Relaxed point defects in Cd2InAsTe2 (Pmn21)

Each is one defect in a periodic cell, named by the atoms that it adds and removes. Nearby atoms may have rearranged, and its site needn't be the most stable one. Unless it was free, the lattice is the bulk crystal's, which may come from another functional.

One Cd vacancy (As12Cd23In12Te24), relaxed in r2SCAN+rVV10:
71
Lattice="0 0 12.7054 13.3805 0 0 13.3805 13.6545 12.7054" pbc="T T T"
Te 1.924 1.194 1.543
Te 11.457 1.194 1.543
Te 6.69 1.196 1.739
Te 4.427 3.516 4.872
Te 8.953 3.516 4.872
Te 13.38 3.533 4.886
Cd 4.427 1.164 6.456
Cd 8.953 1.164 6.456
Cd 13.38 1.171 6.46
In 8.94 5.874 6.519
In 13.38 5.888 6.521
In 17.821 5.874 6.519
As 6.69 5.747 7.955
As 11.162 5.739 7.988
As 15.599 5.739 7.988
Te 6.69 1.192 8.109
Te 2.22 1.198 8.173
Te 11.16 1.198 8.173
Cd 6.69 3.647 9.531
Cd 11.279 3.665 9.618
Cd 15.482 3.665 9.618
In 20.071 7.746 9.686
In 11.159 7.754 9.694
In 15.602 7.754 9.694
As 8.921 7.885 11.141
As 13.38 7.894 11.149
As 17.84 7.885 11.141
Te 4.447 3.525 11.263
Te 8.933 3.525 11.263
Te 13.38 3.361 11.448
Cd 13.38 10.094 12.591
Cd 17.816 10.001 12.701
Cd 22.325 10.001 12.701
In 13.38 5.836 12.812
Cd 4.344 1.167 12.87
Cd 9.037 1.167 12.87
In 8.933 5.891 12.877
In 17.828 5.891 12.877
As 11.165 5.746 14.319
As 15.596 5.746 14.319
As 6.69 5.768 14.322
Te 11.178 10.122 14.439
Te 15.583 10.122 14.439
Te 20.071 10.109 14.438
Cd 11.171 3.536 15.77
Cd 15.59 3.536 15.77
Cd 6.69 3.649 15.868
Cd 15.582 12.608 15.871
Cd 24.559 12.608 15.871
In 11.157 7.743 16.035
In 15.604 7.743 16.035
Cd 20.071 12.493 15.975
In 20.071 7.748 16.066
As 8.934 7.881 17.508
As 13.38 7.884 17.501
As 17.827 7.881 17.508
Te 13.38 12.463 17.633
Te 17.798 12.472 17.609
Te 22.343 12.472 17.609
Cd 13.38 10.006 19.043
Cd 17.809 10.016 19.038
Cd 22.332 10.016 19.038
Te 11.165 10.147 20.816
Te 15.596 10.147 20.816
Te 20.071 10.122 20.765
Cd 20.071 12.484 22.336
Cd 15.472 12.491 22.446
Cd 24.669 12.491 22.446
Te 17.828 12.465 24.012
Te 22.313 12.465 24.012
Te 13.38 12.684 24.255
